Relaxed crystal structures

Th3Ga4 (Immm), relaxed in r2SCAN:
{"group": "Immm", "cell": {"a": 4.147, "b": 4.376, "c": 18.816}, "sites": [["Th", "2a", 0, 0, 0], ["Th", "4j", 0.5, 0, 0.1861], ["Ga", "4i", 0, 0, 0.435], ["Ga", "4j", 0.5, 0, 0.3585]]}
